Relaxed structures: Cmce BaSiN2(010) on P-3m1 CaMg2Bi2(10-11)

2 cells of BaSiN2(010) on 2 of CaMg2Bi2(10-11), with [101] along [2-1-1-3]; the film is strained by +1.6% and −4.6% in the plane and +1.8% along its normal. The learned potential PET-MAD placed the film on the substrate, for up to three pairs of terminations. DFT then relaxed up to 6 Å on each side of the interface, with the rest of the substrate held and the rest of the film rigid, and the same atoms of each slab alone.

The interface (32 Ba, 28 Bi, 14 Ca, 28 Mg, 64 N and 32 Si atoms), relaxed in r2SCAN+rVV10:
198
Lattice="2.367 8.6799 0 -9.4682 0 0 0 0 60.48" pbc="T T F"
Mg -4.74 2.019 6.838
Mg -0.006 2.019 6.838
Bi -7.107 3.544 7.141
Bi -2.373 3.544 7.141
Ca -4.738 5.809 7.701
Ca -0.004 5.809 7.701
Bi -7.106 8.034 7.776
Bi -2.372 8.034 7.776
Mg -7.106 0.822 8.649
Mg -2.372 0.822 8.649
Mg -7.1 3.849 10.067
Mg -2.366 3.849 10.067
Bi -4.736 5.39 10.881
Bi -0.001 5.39 10.881
Ca -7.101 7.703 11.124
Ca -2.366 7.703 11.124
Bi -7.101 1.271 11.533
Bi -2.367 1.271 11.533
Mg -4.734 2.792 12.269
Mg 0 2.792 12.269
Mg -4.734 5.819 13.748
Mg 0 5.819 13.748
Bi -7.101 7.34 14.483
Bi -2.367 7.34 14.483
Ca -7.101 0.934 14.815
Ca -2.367 0.934 14.815
Bi -4.734 3.208 15.147
Bi 0 3.208 15.147
Mg -7.101 4.729 15.882
Mg -2.367 4.729 15.882
Mg -7.101 7.755 17.361
Mg -2.367 7.755 17.361
Bi -7.101 0.596 18.097
Bi -2.367 0.596 18.097
Ca -4.734 2.87 18.429
Ca 0 2.87 18.429
Bi -7.101 5.144 18.761
Bi -2.367 5.144 18.761
Mg -4.734 6.665 19.496
Mg 0 6.665 19.496
Mg -7.101 1.012 20.975
Mg -2.367 1.012 20.975
Bi -4.734 2.533 21.711
Bi 0 2.533 21.711
Ca -7.101 4.807 22.042
Ca -2.367 4.807 22.042
Bi -4.734 7.081 22.374
Bi 0 7.081 22.374
Mg -7.101 8.602 23.11
Mg -2.367 8.602 23.11
Mg -4.734 2.949 24.589
Mg 0 2.949 24.589
Bi -7.101 4.469 25.324
Bi -2.367 4.469 25.324
Ca -4.736 6.694 25.771
Ca 0.005 6.677 25.81
Bi -4.728 0.332 25.916
Bi 0.013 0.341 25.9
Mg -7.085 1.861 26.746
Mg -2.367 1.854 26.699
Mg -7.092 4.819 28.318
Mg -2.366 4.833 28.272
Ca -2.342 8.436 28.939
Ca -7.131 8.507 28.899
Bi -4.734 6.339 29.152
Bi 0.009 6.248 29.295
Bi -2.284 2.181 29.584
Bi -7.04 2.168 29.657
Mg 0.187 3.099 31.328
Mg -4.664 2.057 31.402
Ba -2.309 4.846 32.136
Ba -6.213 5.03 32.228
Ba -7.725 0.008 32.395
Ba -2.219 0.334 32.449
N 0.615 4.563 33.001
N -5.049 0.45 33.051
N -0.238 1.991 33.165
N -4.187 3.057 33.171
N -3.934 6.529 33.249
N 1.857 7.161 33.213
N -6.943 2.517 33.475
N -1.053 6.826 33.46
Si 0.499 6.137 33.727
Si -8.494 3.09 33.834
Si -2.578 7.541 33.773
Si -5.403 1.948 33.862
Si -0.71 1.857 34.893
Si -3.71 3.195 34.894
Si -7.296 7.392 34.93
Si -4.253 6.299 34.954
N -2.217 2.51 35.327
N -0.509 0.289 35.548
N -4.973 2.118 35.524
N 0.555 2.919 35.513
N 0.918 6.28 35.453
N -5.774 6.861 35.505
N -2.995 7.417 35.492
N -3.941 4.736 35.595
Ba -1.257 4.997 36.24
Ba -3.181 0.042 36.273
Ba -7.219 0.675 36.3
Ba -6.69 4.358 36.289
Ba -0.22 2.224 38.195
Ba -4.211 2.817 38.194
Ba -3.771 6.564 38.195
Ba 1.706 7.157 38.194
N -6.95 2.522 38.866
N -1.033 6.862 38.866
N -2.344 0.793 38.99
N -2.088 4.249 38.989
N -5.895 5.133 38.99
N -5.639 8.589 38.989
N -5.176 0.352 39.07
N 0.742 4.692 39.07
Si -6.709 0.969 39.547
Si -7.193 4.075 39.548
Si -0.791 5.309 39.547
Si -1.276 8.415 39.548
Si -1.976 0.972 40.713
Si -2.46 4.076 40.713
Si -5.526 5.312 40.713
Si -6.011 8.416 40.713
N -0.441 0.357 41.187
N -3.992 4.697 41.187
N -7.077 0.792 41.27
N -6.823 4.251 41.271
N -1.16 5.132 41.27
N -0.905 8.591 41.271
N -2.224 2.523 41.397
N -5.774 6.863 41.397
Ba -4.958 2.23 42.065
Ba 0.522 2.818 42.066
Ba 0.96 6.57 42.065
Ba -3.028 7.158 42.066
Ba -7.913 0.054 43.981
Ba -2.436 0.647 43.98
Ba -1.996 4.394 43.981
Ba -5.987 4.987 43.98
N -5.175 0.352 44.652
N 0.743 4.692 44.652
N -0.313 2.079 44.775
N -4.12 2.963 44.776
N -3.864 6.419 44.775
N 1.798 7.303 44.776
N -6.951 2.522 44.856
N -1.033 6.862 44.856
Si -5.418 1.905 45.333
Si -8.484 3.139 45.332
Si 0.5 6.245 45.333
Si -2.566 7.478 45.332
Si -0.685 1.906 46.499
Si -3.751 3.142 46.498
Si -4.235 6.246 46.499
Si -7.302 7.482 46.498
N -2.216 2.527 46.973
N -5.767 6.867 46.973
N -5.047 2.081 47.057
N 0.616 2.962 47.055
N 0.87 6.421 47.057
N -2.935 7.302 47.055
N -0.448 0.353 47.182
N -3.999 4.693 47.182
Ba -3.182 0.06 47.851
Ba -7.171 0.648 47.852
Ba -6.733 4.4 47.851
Ba -1.253 4.988 47.852
Ba -0.232 2.212 49.767
Ba -4.198 2.842 49.766
Ba -3.782 6.552 49.767
Ba 1.72 7.182 49.766
N -6.951 2.529 50.378
N -1.033 6.869 50.378
N -5.175 0.358 50.621
N -2.353 0.79 50.566
N -2.079 4.268 50.567
N 0.743 4.698 50.621
N -5.904 5.13 50.566
N -5.629 8.608 50.567
Si -6.699 0.99 51.098
Si -7.2 4.068 51.097
Si -0.782 5.33 51.098
Si -1.282 8.408 51.097
Si -2.007 0.954 52.305
Si -2.427 4.105 52.305
Si -5.557 5.294 52.305
Si -5.978 8.445 52.305
N -0.442 0.361 52.722
N -3.992 4.701 52.722
N -7.045 0.844 52.831
N -6.857 4.215 52.832
N -1.127 5.184 52.831
N -0.94 8.555 52.832
N -2.223 2.529 52.93
N -5.773 6.869 52.93
Ba -4.858 2.3 53.65
Ba 0.432 2.759 53.64
Ba 1.06 6.64 53.65
Ba -3.119 7.098 53.64

The strained slab of Cmce BaSiN2(010) alone (32 Ba, 64 N and 32 Si atoms), relaxed in r2SCAN+rVV10:
128
Lattice="2.367 8.6799 0 -9.4682 0 0 0 0 34.56" pbc="T T F"
Ba -7.827 0.116 6.74
Ba -2.525 0.595 6.741
Ba -1.91 4.455 6.74
Ba -6.075 4.935 6.741
N -5.177 0.355 7.374
N 0.741 4.695 7.374
N -0.343 2.052 7.469
N -4.09 2.996 7.468
N -3.894 6.392 7.469
N 1.828 7.336 7.468
N -6.951 2.526 7.599
N -1.033 6.866 7.599
Si -5.387 1.928 7.997
Si -8.515 3.122 7.997
Si 0.531 6.268 7.997
Si -2.598 7.462 7.997
Si -0.688 1.899 9.202
Si -3.745 3.148 9.202
Si -4.238 6.239 9.202
Si -7.295 7.488 9.202
N -5.034 2.087 9.737
N -2.217 2.522 9.668
N 0.6 2.961 9.737
N 0.884 6.427 9.737
N -5.767 6.862 9.668
N -2.95 7.301 9.737
N -0.44 0.354 9.902
N -3.991 4.694 9.902
Ba -3.187 0.034 10.54
Ba -7.163 0.671 10.541
Ba -6.738 4.374 10.54
Ba -1.245 5.011 10.541
Ba -0.221 2.225 12.453
Ba -4.212 2.817 12.452
Ba -3.771 6.564 12.453
Ba 1.706 7.158 12.452
N -6.951 2.523 13.124
N -1.033 6.863 13.124
N -2.345 0.794 13.248
N -2.089 4.25 13.247
N -5.895 5.134 13.248
N -5.639 8.59 13.247
N -5.176 0.352 13.329
N 0.742 4.692 13.329
Si -6.709 0.969 13.805
Si -7.194 4.076 13.806
Si -0.791 5.309 13.805
Si -1.276 8.416 13.806
Si -1.976 0.972 14.971
Si -2.46 4.077 14.971
Si -5.527 5.312 14.971
Si -6.011 8.417 14.971
N -0.441 0.358 15.445
N -3.992 4.697 15.445
N -7.078 0.792 15.528
N -6.823 4.252 15.529
N -1.16 5.132 15.528
N -0.905 8.592 15.529
N -2.224 2.524 15.655
N -5.775 6.864 15.655
Ba -4.958 2.231 16.323
Ba 0.522 2.818 16.324
Ba 0.96 6.571 16.323
Ba -3.029 7.158 16.324
Ba -7.914 0.055 18.239
Ba -2.437 0.648 18.238
Ba -1.996 4.395 18.239
Ba -5.987 4.987 18.238
N -5.175 0.353 18.91
N 0.742 4.693 18.91
N -0.313 2.08 19.033
N -4.12 2.964 19.034
N -3.864 6.42 19.033
N 1.798 7.304 19.034
N -6.951 2.522 19.114
N -1.034 6.862 19.114
Si -5.418 1.906 19.591
Si -8.484 3.139 19.59
Si 0.499 6.246 19.591
Si -2.567 7.479 19.59
Si -0.685 1.907 20.757
Si -3.752 3.142 20.757
Si -4.236 6.247 20.757
Si -7.302 7.482 20.757
N -2.217 2.528 21.231
N -5.767 6.867 21.231
N -5.048 2.082 21.315
N 0.615 2.962 21.313
N 0.87 6.422 21.315
N -2.935 7.302 21.313
N -0.449 0.354 21.44
N -3.999 4.694 21.44
Ba -3.183 0.061 22.109
Ba -7.171 0.648 22.11
Ba -6.733 4.401 22.109
Ba -1.253 4.988 22.11
Ba -0.232 2.212 24.025
Ba -4.198 2.842 24.025
Ba -3.783 6.552 24.025
Ba 1.719 7.183 24.025
N -6.951 2.529 24.637
N -1.033 6.869 24.637
N -2.354 0.791 24.825
N -2.079 4.269 24.825
N -5.904 5.131 24.825
N -5.63 8.609 24.825
N -5.175 0.358 24.879
N 0.742 4.698 24.879
Si -6.7 0.991 25.356
Si -7.2 4.069 25.355
Si -0.782 5.33 25.356
Si -1.283 8.409 25.355
Si -2.007 0.955 26.563
Si -2.428 4.106 26.563
Si -5.558 5.295 26.563
Si -5.978 8.446 26.563
N -0.442 0.362 26.98
N -3.993 4.702 26.98
N -7.045 0.845 27.089
N -6.858 4.216 27.09
N -1.128 5.184 27.089
N -0.94 8.556 27.09
N -2.223 2.529 27.188
N -5.774 6.869 27.188
Ba -4.859 2.301 27.908
Ba 0.432 2.759 27.898
Ba 1.059 6.641 27.908
Ba -3.119 7.099 27.898
